Relaxed surfaces of Fe6Ge5 (C2/m)

Miller indices refer to the conventional cell with roughly a = 9.9 Å, b = 7.8 Å, c = 7.8 Å, beta = 109.7°. A slab's termination, or an adsorbate's site, needn't be the most stable one. Unless it was free, the lattice is the bulk crystal's, which may come from another functional.

A (021) slab with H added as an adsorbate (36 Fe, 30 Ge and 1 H atoms, net moment 71.3 μB), relaxed in RPBE with the first 44 atoms held:
67
Lattice="8.8899 0 0 -2.9622 9.5084 0 0 0 23.9317" pbc="T T F"
Ge 5.303 2.82 5.624
Ge -0.518 3.488 5.607
Ge -2.238 8.608 5.635
Fe 5.513 0.414 6.283
Fe 0.686 1.433 6.347
Fe 4.131 4.918 6.311
Ge 3.351 7.403 6.387
Ge 2.257 3.339 6.822
Ge 3.055 0.718 6.857
Fe 6.572 4.478 7.057
Fe 5.773 6.87 7.119
Fe 7.197 2.038 7.198
Fe 4.901 9.215 7.216
Fe 1.752 5.688 7.353
Ge -0.691 6.325 7.478
Fe 1.131 8.104 7.512
Fe 4.507 2.612 8.048
Fe 0.017 3.973 8.228
Fe -1.399 8.617 8.318
Ge 4.589 5.237 8.585
Ge 5.967 0.341 8.656
Ge 0.266 1.419 8.67
Ge 6.668 3.229 9.254
Fe 2.373 4.298 9.368
Ge 5.263 7.998 9.39
Ge 2.001 6.919 9.493
Fe 6.795 5.738 9.6
Fe 0.82 9.121 9.755
Ge 3.096 1.971 9.958
Fe 4.695 3.905 10.628
Ge 0.048 5.021 10.639
Fe 1.218 0.345 10.665
Fe 5.485 1.547 10.716
Fe 4.004 6.301 10.716
Fe 0.862 2.749 10.767
Ge -0.93 7.582 10.792
Fe 3.312 8.697 10.804
Ge 7.874 1.123 11.474
Fe 7.188 3.481 11.677
Fe 1.212 6.864 11.831
Ge 6.006 5.684 11.938
Ge 2.745 4.604 12.041
Fe 5.634 8.304 12.064
Ge 1.34 9.373 12.178
Ge 1.823 1.678 12.75
Ge 4.991 2.745 12.772
Ge 3.424 7.361 12.845
Fe 0.528 3.997 13.12
Fe -0.912 8.64 13.218
Fe 6.46 0.472 13.364
Fe 6.878 4.503 13.915
Ge -0.213 6.288 13.885
Fe 6.223 6.908 14.081
Fe 3.772 1.045 14.242
Fe 3.088 3.384 14.217
Fe 2.223 5.731 14.349
Fe 1.425 8.133 14.418
Ge 7.904 2.37 14.539
Ge 5.721 9.248 14.611
Ge 4.665 5.179 15.035
Fe 1.374 1.632 15.057
Fe 5.452 2.705 15.132
Fe 3.845 7.669 15.138
H 2.208 6.997 15.547
Ge 5.721 0.333 15.788
Ge 1.315 3.939 15.789
Ge -0.391 9.131 15.836

A (021) slab with OH added as an adsorbate (36 Fe, 30 Ge, 1 H and 1 O atoms, net moment 72.5 μB), relaxed in RPBE with the first 44 atoms held:
68
Lattice="8.8899 0 0 -2.9622 9.5084 0 0 0 23.9317" pbc="T T F"
Ge 5.303 2.82 5.624
Ge -0.518 3.488 5.607
Ge -2.238 8.608 5.635
Fe 5.513 0.414 6.283
Fe 0.686 1.433 6.347
Fe 4.131 4.918 6.311
Ge 3.351 7.403 6.387
Ge 2.257 3.339 6.822
Ge 3.055 0.718 6.857
Fe 6.572 4.478 7.057
Fe 5.773 6.87 7.119
Fe 7.197 2.038 7.198
Fe 4.901 9.215 7.216
Fe 1.752 5.688 7.353
Ge -0.691 6.325 7.478
Fe 1.131 8.104 7.512
Fe 4.507 2.612 8.048
Fe 0.017 3.973 8.228
Fe -1.399 8.617 8.318
Ge 4.589 5.237 8.585
Ge 5.967 0.341 8.656
Ge 0.266 1.419 8.67
Ge 6.668 3.229 9.254
Fe 2.373 4.298 9.368
Ge 5.263 7.998 9.39
Ge 2.001 6.919 9.493
Fe 6.795 5.738 9.6
Fe 0.82 9.121 9.755
Ge 3.096 1.971 9.958
Fe 4.695 3.905 10.628
Ge 0.048 5.021 10.639
Fe 1.218 0.345 10.665
Fe 5.485 1.547 10.716
Fe 4.004 6.301 10.716
Fe 0.862 2.749 10.767
Ge -0.93 7.582 10.792
Fe 3.312 8.697 10.804
Ge 7.874 1.123 11.474
Fe 7.188 3.481 11.677
Fe 1.212 6.864 11.831
Ge 6.006 5.684 11.938
Ge 2.745 4.604 12.041
Fe 5.634 8.304 12.064
Ge 1.34 9.373 12.178
Ge 1.826 1.665 12.752
Ge 5.063 2.74 12.828
Ge 3.413 7.346 12.841
Fe 0.518 3.984 13.096
Fe -0.894 8.621 13.215
Fe 6.493 0.408 13.388
Fe 6.857 4.491 13.892
Ge -0.196 6.267 13.97
Fe 6.256 6.915 14.074
Fe 3.813 1.08 14.223
Fe 3.09 3.4 14.161
Fe 2.226 5.731 14.337
Fe 1.446 8.123 14.371
Ge 7.909 2.357 14.498
Ge 5.813 9.264 14.65
Fe 1.417 1.673 15.075
Ge 4.623 5.281 15.085
Fe 3.909 7.77 15.097
Fe 5.439 2.745 15.299
Ge 5.662 0.29 15.816
Ge 1.384 3.984 15.8
Ge -0.313 9.147 15.836
O 5.041 4.166 16.739
H 5.845 4.502 17.175

A (021) slab (36 Fe and 30 Ge atoms, net moment 72.1 μB), relaxed in RPBE with the first 44 atoms held:
66
Lattice="8.8899 0 0 -2.9622 9.5084 0 0 0 23.9317" pbc="T T F"
Ge 5.303 2.82 5.624
Ge -0.518 3.488 5.607
Ge -2.238 8.608 5.635
Fe 5.513 0.414 6.283
Fe 0.686 1.433 6.347
Fe 4.131 4.918 6.311
Ge 3.351 7.403 6.387
Ge 2.257 3.339 6.822
Ge 3.055 0.718 6.857
Fe 6.572 4.478 7.057
Fe 5.773 6.87 7.119
Fe 7.197 2.038 7.198
Fe 4.901 9.215 7.216
Fe 1.752 5.688 7.353
Ge -0.691 6.325 7.478
Fe 1.131 8.104 7.512
Fe 4.507 2.612 8.048
Fe 0.017 3.973 8.228
Fe -1.399 8.617 8.318
Ge 4.589 5.237 8.585
Ge 5.967 0.341 8.656
Ge 0.266 1.419 8.67
Ge 6.668 3.229 9.254
Fe 2.373 4.298 9.368
Ge 5.263 7.998 9.39
Ge 2.001 6.919 9.493
Fe 6.795 5.738 9.6
Fe 0.82 9.121 9.755
Ge 3.096 1.971 9.958
Fe 4.695 3.905 10.628
Ge 0.048 5.021 10.639
Fe 1.218 0.345 10.665
Fe 5.485 1.547 10.716
Fe 4.004 6.301 10.716
Fe 0.862 2.749 10.767
Ge -0.93 7.582 10.792
Fe 3.312 8.697 10.804
Ge 7.874 1.123 11.474
Fe 7.188 3.481 11.677
Fe 1.212 6.864 11.831
Ge 6.006 5.684 11.938
Ge 2.745 4.604 12.041
Fe 5.634 8.304 12.064
Ge 1.34 9.373 12.178
Ge 1.82 1.68 12.759
Ge 5.011 2.753 12.779
Ge 3.418 7.359 12.842
Fe 0.519 3.993 13.11
Fe -0.902 8.63 13.206
Fe 6.463 0.474 13.383
Fe 6.871 4.5 13.919
Ge -0.192 6.277 13.96
Fe 6.262 6.916 14.077
Fe 3.784 1.067 14.228
Fe 3.108 3.396 14.219
Fe 2.232 5.737 14.314
Fe 1.435 8.129 14.375
Ge 7.916 2.383 14.567
Ge 5.769 9.273 14.606
Ge 4.657 5.213 15.04
Fe 1.402 1.667 15.081
Fe 3.898 7.712 15.102
Fe 5.458 2.69 15.157
Ge 5.671 0.28 15.806
Ge 1.357 3.996 15.805
Ge -0.347 9.131 15.825
